Relaxed surfaces of LaCu5Si3 (Pnma)

Miller indices refer to the conventional cell with roughly a = 19.4 Å, b = 4.0 Å, c = 6.9 Å. A slab's termination, or an adsorbate's site, needn't be the most stable one. Unless it was free, the lattice is the bulk crystal's, which may come from another functional.

A (401) slab (60 Cu, 12 La and 36 Si atoms), relaxed in r2SCAN with the first 45 atoms held:
108
Lattice="4.0187 0 0 0 33.2678 0 0 0 29.0513" pbc="T T F"
Cu 3.014 9.573 12.231
Cu 1.005 22.948 12.2
Cu 3.014 0.431 12.363
Si 1.005 25.377 12.437
Si 1.005 19.585 12.531
Cu 3.014 26.778 12.649
Cu 1.005 17.049 12.699
Cu 3.014 21.037 12.975
La 1.005 29.186 12.986
Cu 1.005 7.845 13.159
Si 3.014 31.493 13.306
Si 1.005 10.2 13.502
Cu 3.014 18.586 13.475
Cu 1.005 1.637 13.592
Si 1.005 4.099 13.679
Cu 3.014 5.584 13.839
Cu 3.014 11.522 13.817
La 1.005 13.941 14.002
Si 3.014 16.302 14.052
Si 1.005 21.639 14.342
La 3.014 24 14.392
Cu 1.005 26.419 14.577
Cu 1.005 32.357 14.555
Si 3.014 0.574 14.714
Cu 3.014 3.036 14.802
Cu 1.005 19.354 14.919
Si 3.014 27.741 14.891
Si 1.005 6.447 15.087
Cu 3.014 30.096 15.235
La 3.014 8.755 15.407
Cu 1.005 16.904 15.419
Cu 1.005 11.163 15.745
Cu 3.014 20.892 15.695
Si 3.014 18.356 15.863
Cu 1.005 4.242 16.031
Si 3.014 12.564 15.957
Cu 3.014 14.993 16.194
Cu 1.005 28.368 16.162
Cu 3.014 5.851 16.325
Si 1.005 30.797 16.399
Si 1.005 25.005 16.494
Cu 3.014 32.198 16.611
Cu 1.005 22.469 16.661
La 1.005 1.338 16.949
Cu 3.014 26.457 16.937
Si 3.014 1.663 8.391
Cu 1.005 0.386 8.528
Si 1.005 14.482 8.486
Cu 3.014 4.086 8.624
Cu 1.005 2.741 8.99
Cu 1.005 11.906 9.221
Cu 3.014 13.249 9.168
Cu 3.014 15.617 9.301
Si 1.005 5.084 9.467
Si 1.005 31.645 9.69
Cu 3.014 6.134 9.955
La 1.005 8.562 10.03
Cu 1.005 29.352 9.961
Cu 3.014 33.107 9.974
Si 3.014 11.004 10.109
Si 1.005 16.303 10.357
La 3.014 18.681 10.403
Si 3.014 28.298 10.672
Cu 1.005 21.039 10.779
Cu 1.005 27.029 10.814
Cu 1.005 13.939 10.864
Si 3.014 22.254 10.854
Cu 3.014 30.715 10.875
Si 1.005 1.021 10.966
Cu 3.014 24.534 11.42
La 3.014 3.305 11.476
Cu 1.005 11.55 11.651
Cu 1.005 5.744 11.844
Si 3.014 12.956 11.828
Cu 3.014 15.459 11.803
Si 3.014 7.214 11.971
Cu 1.005 32.1 12.036
Cu 1.005 13.223 17.192
Si 3.014 3.64 17.397
Cu 1.005 7.203 17.519
Cu 3.014 24.016 17.507
Si 1.005 15.652 17.578
Cu 3.014 16.891 17.631
Si 1.005 9.631 17.719
Cu 3.014 11.07 17.74
La 1.005 19.266 17.971
Si 3.014 21.647 18.061
Cu 1.005 4.793 18.347
Si 1.005 26.977 18.354
La 3.014 29.42 18.379
Cu 1.005 31.844 18.465
Si 3.014 6.298 18.64
Cu 3.014 8.644 18.786
Si 3.014 32.888 18.967
Cu 1.005 24.681 19.13
Cu 1.005 22.304 19.155
Si 1.005 11.781 19.252
La 3.014 14.097 19.266
Cu 3.014 26.008 19.284
Cu 3.014 1.985 19.372
Cu 1.005 0.658 19.81
Cu 3.014 4.329 19.915
Si 3.014 23.471 19.895
Si 1.005 3.102 20.128
Cu 3.014 10.975 20.198
Cu 1.005 9.587 20.319
La 1.005 6.578 20.946
Si 3.014 8.807 21.242

A (112) slab (100 Cu, 20 La and 60 Si atoms), relaxed in r2SCAN:
180
Lattice="10.4728 0 0 3.0842 19.8021 0 0 0 28.504" pbc="T T F"
Si 10.601 0.885 7.803
Si 9.633 10.722 8.009
La 3.015 1.971 8.199
La 1.932 12.159 8.246
Cu 8.345 1.638 8.293
Cu 10.4 3.168 8.265
Cu 9.289 13.009 8.324
Si 5.841 0.731 8.389
Si 4.754 10.959 8.458
Cu 7.285 11.356 8.519
Si 7.116 13.738 8.489
Si 8.259 3.964 8.592
Cu 4.897 13.197 8.706
Cu 6.156 2.953 8.878
Cu 12.246 19.233 9.023
Cu 5.392 8.859 9.062
Cu 9.868 18.541 9.112
Cu 3.012 9.49 9.225
Cu 4.277 19.205 9.309
Cu 8.39 9.228 9.41
Cu 10.92 9.31 9.406
Cu 7.42 19.063 9.464
Si 1.499 4.204 9.65
Cu 3.665 5.003 9.676
Si 10.788 14.31 9.701
Cu 2.532 15.059 9.732
Si 3.854 7.314 9.835
La 6.747 6.218 9.95
La 5.608 16.072 9.886
Si 2.814 17.435 10.048
Cu 9.724 5.022 10.135
Cu 1.507 6.542 10.113
Cu 8.456 14.727 10.131
Si 7.474 0.728 10.328
Cu 10.976 16.662 10.286
Si 8.488 17.031 10.281
Si 9.627 7.433 10.376
Si 6.506 10.298 10.505
Cu 6.399 12.845 10.695
Si 2.719 0.412 10.796
Cu 5.097 1.347 10.769
Cu 7.614 3.126 10.809
Si 3.986 13.512 10.844
La 10.4 1.775 10.888
Si 5.193 3.715 10.917
Si 1.734 10.653 10.919
Cu 4.186 11.074 10.911
La 9.344 11.786 10.964
Cu 2.85 2.895 11.209
Cu 12.131 13.013 11.244
Cu 2.433 8.42 11.422
Cu 11.856 18.729 11.621
Cu 9.193 18.967 11.586
Cu 5.093 8.64 11.682
Cu 6.765 18.213 11.69
Cu 4.163 18.526 11.835
Cu 7.897 8.783 11.892
Cu 10.496 9.126 11.899
Cu 0.867 4.562 12.033
Cu 10.1 14.665 12.079
Si 11.237 6.917 12.429
Si 7.737 13.94 12.374
Si 9.004 3.966 12.454
Cu 8.798 6.35 12.518
La 3.652 5.824 12.645
Cu 5.335 14.33 12.639
Si 10.236 17.11 12.605
La 2.545 15.7 12.683
Cu 7.898 16.293 12.737
Cu 6.57 4.628 12.751
Si 4.461 0.359 12.909
Si 6.446 7.103 12.958
Si 3.436 9.969 12.973
Si 5.412 16.685 12.962
Cu 4.503 2.73 13.083
Cu 3.297 12.498 13.071
Cu 1.988 0.88 13.186
Si 10.108 0.009 13.396
La 7.353 1.401 13.37
Cu 11.537 10.792 13.413
La 6.237 11.369 13.439
Si 2.153 3.237 13.6
Si 9.1 10.242 13.558
Si 11.438 13.175 13.593
Cu 9.084 12.607 13.844
Cu 10.31 2.416 13.908
Cu 9.825 8.026 14.075
Cu 1.956 8.339 14.091
Cu 6.102 18.666 14.142
Cu 8.762 18.391 14.15
Cu 4.789 8.446 14.413
Cu 7.392 8.759 14.429
Cu 3.727 17.921 14.362
Cu 11.54 18.196 14.354
Cu 6.907 14.369 14.596
Cu 8.134 4.179 14.66
Si 5.779 3.61 14.912
Si 8.117 6.543 14.946
Si 4.592 13.548 14.904
La 10.98 5.416 15.066
Cu 5.681 5.993 15.091
La 9.864 15.384 15.134
Si 7.11 16.776 15.108
Cu 4.756 15.905 15.318
Cu 3.448 4.288 15.434
Cu 2.242 14.056 15.421
Si 1.333 0.1 15.542
Si 3.309 6.816 15.531
Si 10.772 9.682 15.546
Si 12.757 16.426 15.595
Cu 9.319 0.492 15.767
La 4.2 1.085 15.821
Cu 10.648 12.157 15.753
Cu 1.41 2.455 15.866
La 3.093 10.961 15.859
Si 10.066 19.477 15.899
Cu 8.42 10.435 15.986
Si 8.214 12.819 16.05
Si 9.48 2.845 16.13
Si 5.98 9.868 16.075
Cu 7.118 2.121 16.425
Cu 5.878 12.223 16.471
Cu 6.721 7.659 16.605
Cu 9.32 8.002 16.612
Cu 5.666 18.061 16.669
Cu 1.651 8.145 16.822
Cu 3.064 18.374 16.814
Cu 11.109 17.62 16.918
Cu 8.446 17.858 16.883
Cu 4.312 8.365 17.082
Cu 5.087 3.773 17.26
Cu 3.895 13.89 17.295
La 7.874 4.999 17.54
Cu 2.559 5.711 17.593
Si 5.011 6.133 17.585
Si 12.024 13.071 17.587
La 6.818 15.011 17.616
Si 2.759 3.273 17.66
Cu 9.604 13.66 17.695
Cu 12.121 15.438 17.735
Si 4.026 16.374 17.708
Cu 10.819 3.94 17.809
Si 10.712 6.487 17.999
Si 7.591 9.352 18.128
Cu 6.242 0.124 18.218
Si 9.743 16.057 18.176
Si 11.813 19.556 18.223
Cu 8.762 2.059 18.373
Cu 5.238 10.244 18.391
Cu 7.494 11.763 18.369
Si 7.015 19.152 18.456
La 1.137 0.713 18.618
La 10.47 10.567 18.554
Si 2.89 9.471 18.669
Cu 4.213 1.726 18.772
Si 6.43 2.475 18.803
Cu 3.08 11.783 18.828
Si 5.246 12.581 18.854
Cu 12.882 17.524 19.04
Cu 6.298 7.475 19.098
Cu 8.827 7.557 19.094
Cu 5.552 17.382 19.195
Cu 3.733 7.295 19.279
Cu 1.353 7.926 19.442
Cu 10.434 18.046 19.392
Cu 8.055 17.355 19.481
Cu 11.061 13.832 19.626
Cu 1.848 3.589 19.798
Si 8.958 12.821 19.912
Si 10.101 3.047 20.015
Cu 9.932 5.429 19.985
Si 1.991 5.826 20.046
Si 11.377 16.054 20.115
Cu 7.928 3.776 20.18
Cu 6.818 13.617 20.239
Cu 8.872 15.147 20.211
La 4.813 4.626 20.258
La 3.729 14.814 20.305
Si 7.585 6.063 20.495
Si 6.617 15.9 20.701

A (711) slab (100 Cu, 20 La and 60 Si atoms), relaxed in r2SCAN:
180
Lattice="7.8249 0 0 -1.2022 31.1144 0 0 0 26.4713" pbc="T T F"
Si -0.171 8.411 7.825
Si 0.64 14.016 8.226
La 3.07 27.237 8.227
La 1.344 10.998 8.344
Si 3.832 2.455 8.388
Cu 5.622 7.433 8.424
Cu 5.907 9.993 8.441
Cu 2.763 0.455 8.49
Cu 5.733 3.752 8.545
Cu 1.561 16.156 8.456
Si 3.814 8.883 8.621
Cu 6.428 12.995 8.631
Cu 6.92 15.636 8.636
Si -0.072 17.86 8.662
Cu 2.27 22.384 8.657
Si 4.233 12.084 8.779
Si 5.669 28.648 8.826
Cu -0.044 6.232 8.896
Cu 4.663 14.578 8.928
La 2.763 19.255 9.038
Cu 6.463 30.906 9.041
Si 5.965 1.488 9.098
Cu 1.734 7.97 9.155
Si 0.123 27.323 9.166
Cu 3.919 30.287 9.201
Cu 1.393 29.334 9.305
La 0.939 2.902 9.505
Si 0.287 21.543 9.462
Cu 4.139 24.294 9.477
Cu 2.434 14.097 9.733
Si 3.508 16.393 9.746
Cu 6.248 22.941 9.726
Cu 5.748 26.437 9.734
Cu 5.872 20.428 9.832
Si 5.8 5.55 9.933
Cu 5.745 17.364 9.904
Si 4.111 21.966 9.861
Cu 3.744 4.225 10.124
Si 1.918 5.759 10.132
La 1.019 24.538 10.213
Cu 3.919 7.078 10.268
Si 6.558 11.335 10.276
Cu 3.985 1.22 10.539
Cu 4.321 10.266 10.506
Cu 0.157 19.374 10.468
Si 1.707 0.092 10.568
Cu 0.136 13.329 10.575
Cu -0.719 29.065 10.668
Si 6.083 15.004 10.786
La 6.942 8.392 10.929
Cu 2.611 11.926 10.889
Si 3.625 26.048 10.93
Cu 5.925 3.206 11.04
Si 2.049 9.457 11.039
Cu 4.935 12.911 10.963
Cu 4.511 28.362 11.017
Cu 1.821 27.661 11.245
Cu 2.006 21.622 11.253
Si 2.723 29.96 11.258
Cu -0.143 5.342 11.398
La 0.882 16.438 11.391
Si 5.97 24.659 11.353
Cu -0.518 26.732 11.586
Si 5.936 18.885 11.7
Cu 3.79 14.929 11.826
Cu 3.753 17.705 11.763
Cu 4.096 20.408 11.776
Cu 3.768 23.578 11.849
La 6.728 0.288 11.926
Cu 0.482 11.203 11.98
Cu 2.066 7.197 12.126
Si 1.954 19.279 12.062
Si 3.872 2.835 12.237
Cu 2.053 4.388 12.208
Si 4.189 8.641 12.327
Si 1.669 13.597 12.286
Cu 1.706 1.66 12.397
La 6.906 21.803 12.412
Si -0.071 3.218 12.585
Cu 5.547 10.866 12.552
Cu 5.822 16.63 12.631
Cu 0.666 29.681 12.612
Cu 5.019 26.447 12.781
La 4.892 5.657 12.924
Si 6.246 28.567 12.852
Si 1.684 23.278 13.021
Cu 3.8 0.536 13.12
Cu 2.852 10.452 13.101
Si 3.816 12.653 13.079
Cu 2.54 25.627 13.105
Si -0.119 6.775 13.392
Cu 0.846 8.977 13.37
Cu -0.103 18.893 13.351
Cu -0.045 24.916 13.366
La 6.63 13.772 13.547
Si 0.811 27.265 13.45
Si 4.074 21.976 13.619
Cu 5.301 24.096 13.69
Cu 5.7 2.799 13.841
Cu 5.975 8.563 13.919
Si 3.768 16.21 13.886
Cu 1.829 20.862 13.86
Si 7.333 10.788 14.144
Cu 1.991 17.769 14.074
La 3.414 28.739 14.059
Si 2.028 5.831 14.185
Si -0.175 16.593 14.235
Cu 1.631 12.231 14.345
Cu 1.644 15.04 14.264
Si 1.743 0.149 14.409
Cu 3.215 8.225 14.491
La 4.794 19.141 14.545
Cu -0.093 4.5 14.645
Cu 6.551 26.965 14.622
Cu -0.056 1.723 14.708
Cu 6.224 30.135 14.695
Si 5.586 0.544 14.772
Cu 3.013 23.811 14.886
La 2.815 2.99 15.081
Cu 3.84 14.086 15.074
Si 4.35 25.884 15.118
Si -0.229 20.583 15.214
Cu 0.674 22.882 15.226
Cu 0.489 28.921 15.218
Si 1.648 9.972 15.432
Cu 5.597 16.222 15.431
Cu 6.587 6.517 15.508
La 4.579 11.037 15.542
Cu 5.809 22.181 15.455
Si 6.695 24.495 15.542
Cu 1.086 7.503 15.582
Si 5.439 4.424 15.685
Cu 3.214 21.478 15.804
Cu 3.561 6.099 15.897
Cu -0.288 18.208 15.932
Si 1.991 19.337 15.904
Cu 3.54 0.055 16.003
Cu 7.201 9.163 15.965
Si 4.964 8.094 16.196
Cu -0.222 12.35 16.204
Si 1.779 13.67 16.34
Cu -0.047 15.204 16.348
La 1.476 26.005 16.259
Si 5.722 13.879 16.539
Cu 5.776 2.065 16.567
Si 6.209 28.577 16.611
Cu 4.447 30.115 16.64
Si 0.189 3.036 16.725
Cu 1.263 5.331 16.738
Cu 4.572 24.105 16.737
Cu 4.072 27.601 16.745
La 2.758 16.526 16.966
Cu 6.181 26.249 16.994
Si 2.208 29 17.01
Cu 1.102 21.209 17.166
Cu 1.963 11.459 17.316
Cu 6.4 20.256 17.27
Si 2.372 23.22 17.305
La 0.934 0.173 17.434
Si 5.556 17.941 17.374
Cu 3.857 19.637 17.43
Cu 6.859 4.851 17.543
Cu 3.741 13.197 17.575
Si 4.651 21.895 17.646
Si 7.289 7.345 17.693
Si 3.769 1.569 17.809
Cu 4.602 3.792 17.836
Cu 5.094 6.434 17.841
Si -0.117 10.546 17.85
Cu 0.225 28.159 17.814
Cu 5.789 15.676 17.927
Cu 2.136 3.273 18.015
Cu 5.615 9.436 18.031
Cu 5.9 11.995 18.047
Cu 0.934 18.973 17.981
La 2.353 8.431 18.127
Si -0.135 16.973 18.083
Si 3.057 5.413 18.246
La -0.575 23.306 18.245
Si 3.868 11.017 18.646

A (210) slab (60 Cu, 12 La and 36 Si atoms), relaxed in r2SCAN:
108
Lattice="6.7141 0 0 0 21.2152 0 0 0 26.9856" pbc="T T F"
La 5.72 0.757 8.048
La 4.351 11.365 8.048
Cu 2.507 0.285 8.228
Cu 0.85 10.893 8.228
Si 2.86 2.482 8.62
Si 0.497 13.09 8.62
Cu 0.949 7.472 9.026
Cu 2.408 18.08 9.026
Cu 0.653 3.182 9.158
Cu 4.21 8.123 9.232
Cu 2.704 13.79 9.158
Cu 5.861 18.73 9.232
Cu 4.859 3.673 9.331
Si 2.267 9.382 9.314
Cu 5.212 14.281 9.331
Si 1.09 19.99 9.314
Si 6.224 9.373 9.37
Si 3.847 19.981 9.37
Si 0.159 5.37 9.8
Si 3.198 15.977 9.8
Si 4.452 5.85 10.171
Si 5.619 16.457 10.171
Cu 1.304 1.016 10.377
Cu 3.804 0.989 10.426
Cu 2.053 11.623 10.377
Cu 6.267 11.597 10.426
Si 5.895 2.077 10.757
Cu 2.536 7.152 10.811
Cu 6.012 7.46 10.845
Si 4.176 12.685 10.757
Cu 0.821 17.759 10.811
Cu 4.059 18.067 10.845
La 2.535 3.826 11.436
La 0.822 14.433 11.436
Cu 0.946 9.225 11.455
Cu 2.411 19.832 11.455
Cu 5.753 4.314 11.766
La 4.204 9.781 11.818
Cu 4.319 14.921 11.766
La 5.867 20.389 11.818
Cu 0.697 6.053 12.319
Cu 2.66 16.661 12.319
Si 2.593 0.827 12.476
Si 0.764 11.434 12.476
Cu 4.337 6.492 12.63
Cu 5.734 17.1 12.63
Cu 0.479 1.883 12.797
Cu 2.878 12.491 12.797
Cu 4.687 2.027 12.907
Cu 5.384 12.634 12.907
Si 2.218 7.737 13.129
Si 1.139 18.345 13.129
Si 6.26 8.001 13.225
Si 3.811 18.608 13.225
Si 0.454 4.08 13.76
Si 2.903 14.687 13.76
Si 4.496 4.343 13.856
Si 5.575 14.95 13.856
Cu 2.027 10.053 14.078
Cu 1.33 20.661 14.078
Cu 6.235 10.197 14.189
Cu 3.836 20.805 14.189
Cu 2.377 5.588 14.356
Cu 0.98 16.196 14.356
Si 5.95 0.646 14.51
Si 4.121 11.254 14.51
Cu 6.017 6.027 14.667
Cu 4.054 16.634 14.667
La 2.51 2.299 15.168
Cu 0.962 7.766 15.22
La 0.847 12.907 15.168
Cu 2.396 18.374 15.22
Cu 5.768 2.856 15.531
La 4.179 8.255 15.55
Cu 4.303 13.463 15.531
La 5.892 18.862 15.55
Cu 0.702 4.621 16.141
Cu 2.655 15.228 16.141
Cu 4.178 4.929 16.175
Si 0.819 10.003 16.229
Cu 5.893 15.536 16.175
Si 2.538 20.61 16.229
Cu 0.447 0.483 16.56
Cu 4.661 0.457 16.608
Cu 2.91 11.091 16.56
Cu 5.41 11.064 16.608
Si 2.262 6.23 16.814
Si 1.095 16.838 16.814
Si 6.555 6.71 17.186
Si 3.516 17.318 17.186
Si 0.49 2.707 17.616
Si 2.867 13.314 17.616
Si 4.447 2.698 17.671
Cu 1.855 8.407 17.655
Si 5.624 13.305 17.671
Cu 1.502 19.015 17.655
Cu 2.504 3.958 17.753
Cu 6.061 8.898 17.828
Cu 0.853 14.565 17.753
Cu 4.01 19.506 17.828
Cu 5.765 4.608 17.96
Cu 4.306 15.215 17.96
Si 3.855 9.598 18.366
Si 6.217 20.206 18.366
Cu 5.864 1.188 18.758
Cu 4.207 11.795 18.758
La 2.363 0.715 18.938
La 0.994 11.323 18.938
